Relaxed structures: Fm-3m ZrN(100) on Im-3m V(100)

8 cells of ZrN(100) on 9 of V(100), with [010] along [001]; the film is strained by −2.4% and −2.4% in the plane and +0.9% along its normal. The learned potential PET-MAD placed the film on the substrate, for up to three pairs of terminations. DFT then relaxed up to 6 Å on each side of the interface, with the rest of the substrate held and the rest of the film rigid, and the same atoms of each slab alone.

The interface (48 N, 72 V and 48 Zr atoms), relaxed in r2SCAN+rVV10:
168
Lattice="8.9367 0 0 0 8.9367 0 0 0 38.4" pbc="T T F"
V 1.486 1.482 7.18
V 4.465 1.482 7.18
V 7.444 1.482 7.18
V 1.486 4.461 7.18
V 4.465 4.461 7.18
V 7.444 4.461 7.18
V 1.486 7.44 7.18
V 4.465 7.44 7.18
V 7.444 7.44 7.18
V -0.001 2.973 8.516
V 2.978 2.973 8.516
V 5.957 2.973 8.516
V -0.001 5.952 8.516
V 2.978 5.952 8.516
V 5.957 5.952 8.516
V -0.001 8.931 8.516
V 2.978 8.931 8.516
V 5.957 8.931 8.516
V 1.489 1.487 10.015
V 4.468 1.487 10.015
V 7.446 1.487 10.015
V 1.489 4.466 10.015
V 4.468 4.466 10.015
V 7.446 4.466 10.015
V 1.489 7.445 10.015
V 4.468 7.445 10.015
V 7.446 7.445 10.015
V 0 2.977 11.54
V 2.979 2.977 11.54
V 5.958 2.977 11.54
V 0 5.956 11.54
V 2.979 5.956 11.54
V 5.958 5.956 11.54
V 0 8.935 11.54
V 2.979 8.935 11.54
V 5.958 8.935 11.54
V 7.394 1.543 12.904
V 4.455 4.497 12.864
V 1.496 7.447 12.927
V 1.502 1.512 12.953
V 1.472 4.605 13.023
V 7.417 7.44 12.964
V 4.338 7.468 13.036
V 4.585 1.515 13.096
V 7.423 4.348 13.112
V 8.877 0.067 14.289
V 2.989 0.35 14.48
V 2.918 3.027 14.473
V 0.296 3.103 14.532
V 5.922 6.03 14.493
V 8.599 5.952 14.476
V 5.849 8.683 14.534
V 3.306 5.631 14.707
V 5.388 3.531 14.822
V 7.3 1.685 15.203
V 1.465 7.473 15.305
V 1.026 1.216 16.297
V 5.169 1.362 16.32
V 7.564 3.772 16.309
V 1.041 5.309 16.307
V 3.627 7.894 16.309
V 7.716 7.906 16.292
V 3.297 3.597 16.645
V 5.322 5.622 16.645
V 3.189 1.243 17.575
V 7.705 1.218 17.578
V 0.931 3.411 17.584
V 7.681 5.739 17.57
V 3.159 5.767 17.642
V 0.963 7.963 17.59
V 5.518 7.997 17.585
V 5.463 3.457 17.67
Zr 0.976 1.249 19.495
Zr 5.444 1.25 19.5
Zr 3.194 3.484 19.53
Zr 7.675 3.482 19.496
Zr 0.962 5.722 19.487
Zr 5.442 5.731 19.529
Zr 7.677 7.95 19.497
Zr 3.204 7.964 19.487
N 7.678 1.248 19.681
N 3.206 1.252 19.685
N 0.966 3.482 19.687
N 5.435 3.491 19.714
N 3.202 5.724 19.701
N 7.674 5.72 19.683
N 0.974 7.952 19.695
N 5.444 7.959 19.689
N 0.97 1.256 21.891
Zr 3.202 1.251 21.924
N 5.437 1.255 21.897
Zr 7.674 1.253 21.92
Zr 0.964 3.487 21.924
N 3.203 3.491 21.9
Zr 5.439 3.487 21.932
N 7.671 3.489 21.896
N 0.968 5.721 21.891
Zr 3.198 5.728 21.928
N 5.435 5.723 21.899
Zr 7.675 5.724 21.924
Zr 0.968 7.958 21.92
N 3.206 7.958 21.892
Zr 5.44 7.961 21.925
N 7.671 7.956 21.891
Zr 0.968 1.256 24.263
N 3.202 1.256 24.263
Zr 5.436 1.256 24.263
N 7.67 1.256 24.263
N 0.968 3.49 24.263
Zr 3.202 3.49 24.263
N 5.436 3.49 24.263
Zr 7.67 3.49 24.263
Zr 0.968 5.724 24.263
N 3.202 5.724 24.263
Zr 5.436 5.724 24.263
N 7.67 5.724 24.263
N 0.968 7.959 24.263
Zr 3.202 7.959 24.263
N 5.436 7.959 24.263
Zr 7.67 7.959 24.263
N 0.968 1.256 26.575
Zr 3.202 1.256 26.575
N 5.436 1.256 26.575
Zr 7.67 1.256 26.575
Zr 0.968 3.49 26.575
N 3.202 3.49 26.575
Zr 5.436 3.49 26.575
N 7.67 3.49 26.575
N 0.968 5.724 26.575
Zr 3.202 5.724 26.575
N 5.436 5.724 26.575
Zr 7.67 5.724 26.575
Zr 0.968 7.959 26.575
N 3.202 7.959 26.575
Zr 5.436 7.959 26.575
N 7.67 7.959 26.575
Zr 0.966 1.254 28.868
N 3.201 1.254 28.902
Zr 5.434 1.254 28.868
N 7.67 1.254 28.902
N 0.967 3.488 28.902
Zr 3.2 3.489 28.868
N 5.436 3.488 28.902
Zr 7.668 3.489 28.868
Zr 0.966 5.723 28.868
N 3.201 5.723 28.902
Zr 5.434 5.723 28.868
N 7.67 5.723 28.902
N 0.967 7.957 28.902
Zr 3.2 7.957 28.868
N 5.436 7.957 28.902
Zr 7.668 7.957 28.868
Zr 3.201 1.256 31.075
Zr 7.669 1.256 31.075
Zr 0.967 3.49 31.075
Zr 5.435 3.49 31.075
Zr 3.201 5.724 31.075
Zr 7.669 5.724 31.075
Zr 0.967 7.958 31.075
Zr 5.435 7.958 31.075
N 0.968 1.256 31.299
N 5.436 1.256 31.299
N 3.202 3.49 31.299
N 7.67 3.49 31.299
N 0.968 5.724 31.299
N 5.436 5.724 31.299
N 3.202 7.958 31.299
N 7.67 7.958 31.299

The strained slab of Fm-3m ZrN(100) alone (48 N and 48 Zr atoms), relaxed in r2SCAN+rVV10:
96
Lattice="8.9367 0 0 0 8.9367 0 0 0 25.6" pbc="T T F"
N 3.119 1.361 6.94
N 7.588 1.361 6.939
N 0.885 3.595 6.939
N 5.353 3.595 6.939
N 3.119 5.83 6.94
N 7.588 5.83 6.94
N 0.885 8.064 6.94
N 5.353 8.064 6.94
Zr 0.885 1.361 7.105
Zr 5.353 1.361 7.105
Zr 3.119 3.596 7.105
Zr 7.588 3.596 7.105
Zr 0.885 5.83 7.105
Zr 5.353 5.83 7.105
Zr 3.119 8.064 7.105
Zr 7.588 8.064 7.105
N 0.885 1.361 9.322
Zr 3.119 1.361 9.34
N 5.353 1.361 9.322
Zr 7.587 1.361 9.34
Zr 0.885 3.595 9.34
N 3.119 3.596 9.322
Zr 5.353 3.595 9.34
N 7.588 3.596 9.322
N 0.885 5.83 9.322
Zr 3.119 5.83 9.34
N 5.353 5.83 9.322
Zr 7.588 5.83 9.34
Zr 0.885 8.064 9.34
N 3.119 8.064 9.322
Zr 5.354 8.064 9.34
N 7.588 8.064 9.322
Zr 0.885 1.361 11.644
N 3.119 1.361 11.644
Zr 5.353 1.361 11.644
N 7.587 1.361 11.644
N 0.885 3.595 11.644
Zr 3.119 3.595 11.644
N 5.353 3.595 11.644
Zr 7.587 3.595 11.644
Zr 0.885 5.83 11.644
N 3.119 5.83 11.644
Zr 5.353 5.83 11.644
N 7.587 5.83 11.644
N 0.885 8.064 11.644
Zr 3.119 8.064 11.644
N 5.353 8.064 11.644
Zr 7.587 8.064 11.644
N 0.885 1.361 13.956
Zr 3.119 1.361 13.956
N 5.353 1.361 13.956
Zr 7.587 1.361 13.956
Zr 0.885 3.595 13.956
N 3.119 3.595 13.956
Zr 5.353 3.595 13.956
N 7.587 3.595 13.956
N 0.885 5.83 13.956
Zr 3.119 5.83 13.956
N 5.353 5.83 13.956
Zr 7.587 5.83 13.956
Zr 0.885 8.064 13.956
N 3.119 8.064 13.956
Zr 5.353 8.064 13.956
N 7.587 8.064 13.956
Zr 0.883 1.36 16.249
Zr 5.351 1.36 16.249
Zr 3.117 3.594 16.249
Zr 7.585 3.594 16.249
Zr 0.883 5.828 16.249
Zr 5.351 5.828 16.249
Zr 3.117 8.062 16.249
Zr 7.585 8.062 16.249
N 3.119 1.36 16.283
N 7.587 1.36 16.283
N 0.884 3.594 16.283
N 5.353 3.594 16.283
N 3.119 5.828 16.283
N 7.587 5.828 16.283
N 0.884 8.062 16.283
N 5.353 8.062 16.283
Zr 3.118 1.361 18.456
Zr 7.586 1.361 18.456
Zr 0.884 3.595 18.456
Zr 5.352 3.595 18.456
Zr 3.118 5.829 18.456
Zr 7.586 5.829 18.456
Zr 0.884 8.063 18.456
Zr 5.352 8.063 18.456
N 0.885 1.361 18.68
N 5.353 1.361 18.68
N 3.119 3.595 18.68
N 7.587 3.595 18.68
N 0.885 5.829 18.68
N 5.353 5.829 18.68
N 3.119 8.063 18.68
N 7.587 8.063 18.68
